Relaxed crystal structures

Ce7O12 (R-3), relaxed in r2SCAN:
{"group": "R-3", "cell": {"a": 10.347, "c": 9.585}, "sites": [["Ce", "3a", 0, 0, 0], ["Ce", "18f", 0.0463, 0.2545, 0.6536], ["O", "18f", 0.0349, 0.2199, 0.3974], ["O", "18f", 0.0371, 0.2133, 0.893]]}
